Relaxed crystal structures

Na7Pr16InAlRu7O48 (P-1), relaxed in r2SCAN:
{"group": "P-1", "cell": {"a": 11.07, "b": 11.783, "c": 7.955, "alpha": 89.97, "beta": 89.57, "gamma": 89.94}, "sites": [["Al", "1a", 0, 0, 0], ["In", "1b", 0, 0, 0.5], ["Na", "1c", 0, 0.5, 0], ["Na", "1d", 0.5, 0, 0], ["Na", "1e", 0.5, 0.5, 0], ["Na", "2i", 0.2546, 0.2518, 0.4983], ["Na", "2i", 0.7479, 0.2517, 0.5024], ["Ru", "1f", 0.5, 0, 0.5], ["Ru", "1g", 0, 0.5, 0.5], ["Ru", "1h", 0.5, 0.5, 0.5], ["Ru", "2i", 0.2492, 0.2455, 0.0004], ["Ru", "2i", 0.7556, 0.2489, -0.0018], ["Pr", "2i", 0.2395, 0.0317, 0.741], ["Pr", "2i", 0.7452, 0.0351, 0.7445], ["Pr", "2i", 0.2385, 0.5356, 0.7475], ["Pr", "2i", 0.7436, 0.5348, 0.7476], ["Pr", "2i", 0.0146, 0.2811, 0.7453], ["Pr", "2i", 0.5086, 0.2829, 0.7541], ["Pr", "2i", 0.0101, 0.7859, 0.7423], ["Pr", "2i", 0.5072, 0.7859, 0.7507], ["O", "2i", 0.357, 0.0885, 0.4464], ["O", "2i", 0.8421, 0.0905, 0.4551], ["O", "2i", 0.3563, 0.5882, 0.4475], ["O", "2i", 0.853, 0.5861, 0.4549], ["O", "2i", 0.3914, 0.3359, 0.0484], ["O", "2i", 0.8957, 0.3379, 0.0547], ["O", "2i", 0.3873, 0.8415, 0.0522], ["O", "2i", 0.8988, 0.8538, 0.0517], ["O", "2i", 0.4163, 0.3603, 0.4347], ["O", "2i", 0.9135, 0.3608, 0.4406], ["O", "2i", 0.4187, 0.8577, 0.4387], ["O", "2i", 0.91, 0.8457, 0.4532], ["O", "2i", 0.3363, 0.1099, 0.0662], ["O", "2i", 0.8537, 0.1003, 0.0528], ["O", "2i", 0.3321, 0.6125, 0.0583], ["O", "2i", 0.8362, 0.6144, 0.0661], ["O", "2i", 0.0448, 0.0135, 0.221], ["O", "2i", 0.5553, 0.0201, 0.2686], ["O", "2i", 0.052, 0.5212, 0.2679], ["O", "2i", 0.5565, 0.5216, 0.2687], ["O", "2i", 0.1935, 0.2699, 0.2287], ["O", "2i", 0.7004, 0.265, 0.2298], ["O", "2i", 0.1923, 0.7685, 0.2312], ["O", "2i", 0.6959, 0.7735, 0.2304]]}

Na7Pr16MnRu7SiO48 (P-1), relaxed in r2SCAN+U:
{"group": "P-1", "cell": {"a": 8.126, "b": 16.051, "c": 7.899, "alpha": 90.22, "beta": 89.33, "gamma": 86.77}, "sites": [["Si", "1a", 0, 0, 0], ["Mn", "1d", 0.5, 0, 0], ["Na", "1c", 0, 0.5, 0], ["Na", "2i", 0.4955, 0.2484, 0.0005], ["Na", "1f", 0.5, 0, 0.5], ["Na", "1h", 0.5, 0.5, 0.5], ["Na", "2i", -0.0036, 0.2468, 0.5037], ["Ru", "1b", 0, 0, 0.5], ["Ru", "1g", 0, 0.5, 0.5], ["Ru", "2i", 0.4942, 0.2498, 0.5033], ["Ru", "1e", 0.5, 0.5, 0], ["Ru", "2i", 0.0009, 0.2432, -0.0018], ["Pr", "2i", 0.2766, 0.8973, 0.7463], ["Pr", "2i", 0.7669, 0.1415, 0.7517], ["Pr", "2i", 0.2734, 0.3964, 0.7476], ["Pr", "2i", 0.78, 0.6504, 0.7457], ["Pr", "2i", 0.2943, 0.1306, 0.7553], ["Pr", "2i", 0.791, 0.3859, 0.7546], ["Pr", "2i", 0.2944, 0.6404, 0.7493], ["Pr", "2i", 0.7782, 0.894, 0.7428], ["O", "2i", 0.4502, 0.8664, 0.4485], ["O", "2i", 0.9337, 0.1152, 0.4611], ["O", "2i", 0.4379, 0.367, 0.4522], ["O", "2i", 0.9468, 0.6174, 0.4498], ["O", "2i", 0.798, 0.9783, 0.0447], ["O", "2i", 0.2284, 0.2178, 0.0539], ["O", "2i", 0.7316, 0.4705, 0.0492], ["O", "2i", 0.2321, 0.7304, 0.05], ["O", "2i", 0.7654, 0.9705, 0.4536], ["O", "2i", 0.2702, 0.2226, 0.4419], ["O", "2i", 0.7756, 0.4717, 0.4391], ["O", "2i", 0.2803, 0.7216, 0.4381], ["O", "2i", 0.4576, 0.8878, 0.0596], ["O", "2i", 0.9473, 0.1159, 0.0485], ["O", "2i", 0.4413, 0.3871, 0.0642], ["O", "2i", 0.9487, 0.6429, 0.0557], ["O", "2i", 0.059, 0.9855, 0.2352], ["O", "2i", 0.5671, 0.2326, 0.2693], ["O", "2i", 0.0749, 0.4829, 0.2668], ["O", "2i", 0.5827, 0.7338, 0.2651], ["O", "2i", 0.4764, 0.0314, 0.2301], ["O", "2i", 0.959, 0.2778, 0.2323], ["O", "2i", 0.4671, 0.5395, 0.2317], ["O", "2i", 0.9668, 0.7922, 0.2309]]}

Na7Pr16CuGeRu7O48 (P-1), relaxed in r2SCAN:
{"group": "P-1", "cell": {"a": 8.13, "b": 16.104, "c": 7.901, "alpha": 90.42, "beta": 89.5, "gamma": 86.46}, "sites": [["Ge", "1a", 0, 0, 0], ["Cu", "1d", 0.5, 0, 0], ["Na", "1c", 0, 0.5, 0], ["Na", "2i", 0.4975, 0.2517, -0.0006], ["Na", "1f", 0.5, 0, 0.5], ["Na", "1h", 0.5, 0.5, 0.5], ["Na", "2i", -0.0017, 0.2455, 0.502], ["Ru", "1b", 0, 0, 0.5], ["Ru", "1g", 0, 0.5, 0.5], ["Ru", "2i", 0.494, 0.2509, 0.5021], ["Ru", "1e", 0.5, 0.5, 0], ["Ru", "2i", 0.0023, 0.2447, -0.0042], ["Pr", "2i", 0.2864, 0.8961, 0.7542], ["Pr", "2i", 0.765, 0.1449, 0.7512], ["Pr", "2i", 0.2741, 0.3973, 0.7465], ["Pr", "2i", 0.7794, 0.6498, 0.7468], ["Pr", "2i", 0.3055, 0.131, 0.7623], ["Pr", "2i", 0.7925, 0.387, 0.753], ["Pr", "2i", 0.2929, 0.6399, 0.7499], ["Pr", "2i", 0.7722, 0.8927, 0.7475], ["O", "2i", 0.4508, 0.8658, 0.4508], ["O", "2i", 0.9324, 0.1138, 0.4541], ["O", "2i", 0.4373, 0.3676, 0.4531], ["O", "2i", 0.9459, 0.6172, 0.451], ["O", "2i", 0.7931, 0.9759, 0.0489], ["O", "2i", 0.2307, 0.2178, 0.0508], ["O", "2i", 0.7318, 0.4704, 0.0498], ["O", "2i", 0.2303, 0.7272, 0.0517], ["O", "2i", 0.7765, 0.9696, 0.45], ["O", "2i", 0.2718, 0.2235, 0.4379], ["O", "2i", 0.7758, 0.4717, 0.4393], ["O", "2i", 0.2799, 0.7213, 0.4382], ["O", "2i", 0.4491, 0.8839, 0.0575], ["O", "2i", 0.943, 0.1213, 0.0511], ["O", "2i", 0.4414, 0.3881, 0.0646], ["O", "2i", 0.9456, 0.6423, 0.0592], ["O", "2i", 0.0686, 0.9851, 0.2509], ["O", "2i", 0.5667, 0.2347, 0.2679], ["O", "2i", 0.0742, 0.4828, 0.2669], ["O", "2i", 0.5819, 0.733, 0.2663], ["O", "2i", 0.4749, 0.0306, 0.2345], ["O", "2i", 0.9617, 0.2806, 0.2302], ["O", "2i", 0.4666, 0.5397, 0.2316], ["O", "2i", 0.9635, 0.7938, 0.2309]]}

Na7Pr16CuGeRu7O48 (P-1), relaxed in HSE06:
{"group": "P-1", "cell": {"a": 8.132, "b": 16.11, "c": 7.899, "alpha": 90.44, "beta": 89.5, "gamma": 86.46}, "sites": [["Ge", "1a", 0, 0, 0], ["Cu", "1d", 0.5, 0, 0], ["Na", "1c", 0, 0.5, 0], ["Na", "2i", 0.4974, 0.2521, -0.0013], ["Na", "1f", 0.5, 0, 0.5], ["Na", "1h", 0.5, 0.5, 0.5], ["Na", "2i", -0.0015, 0.2451, 0.5014], ["Ru", "1b", 0, 0, 0.5], ["Ru", "1g", 0, 0.5, 0.5], ["Ru", "2i", 0.4938, 0.251, 0.502], ["Ru", "1e", 0.5, 0.5, 0], ["Ru", "2i", 0.0028, 0.2448, -0.0049], ["Pr", "2i", 0.2861, 0.8959, 0.7553], ["Pr", "2i", 0.7652, 0.1448, 0.7518], ["Pr", "2i", 0.2739, 0.3976, 0.7458], ["Pr", "2i", 0.7793, 0.6498, 0.7467], ["Pr", "2i", 0.3059, 0.1311, 0.7628], ["Pr", "2i", 0.7924, 0.387, 0.753], ["Pr", "2i", 0.2927, 0.6398, 0.7499], ["Pr", "2i", 0.7719, 0.8929, 0.7476], ["O", "2i", 0.4514, 0.8645, 0.4495], ["O", "2i", 0.9308, 0.1126, 0.4545], ["O", "2i", 0.4374, 0.3666, 0.4528], ["O", "2i", 0.9462, 0.6161, 0.4508], ["O", "2i", 0.7947, 0.9759, 0.0489], ["O", "2i", 0.2284, 0.2174, 0.0507], ["O", "2i", 0.7297, 0.4704, 0.0501], ["O", "2i", 0.2276, 0.7273, 0.0525], ["O", "2i", 0.7798, 0.9684, 0.4499], ["O", "2i", 0.2743, 0.2238, 0.4347], ["O", "2i", 0.7781, 0.4717, 0.4379], ["O", "2i", 0.2827, 0.721, 0.4364], ["O", "2i", 0.4494, 0.8835, 0.0598], ["O", "2i", 0.9426, 0.1213, 0.0501], ["O", "2i", 0.4413, 0.3893, 0.0661], ["O", "2i", 0.9449, 0.6436, 0.0605], ["O", "2i", 0.0692, 0.9856, 0.2527], ["O", "2i", 0.5693, 0.235, 0.2701], ["O", "2i", 0.0758, 0.4831, 0.269], ["O", "2i", 0.585, 0.7329, 0.2692], ["O", "2i", 0.4757, 0.0321, 0.2348], ["O", "2i", 0.9622, 0.2813, 0.2276], ["O", "2i", 0.4669, 0.5406, 0.2293], ["O", "2i", 0.9636, 0.7939, 0.2291]]}
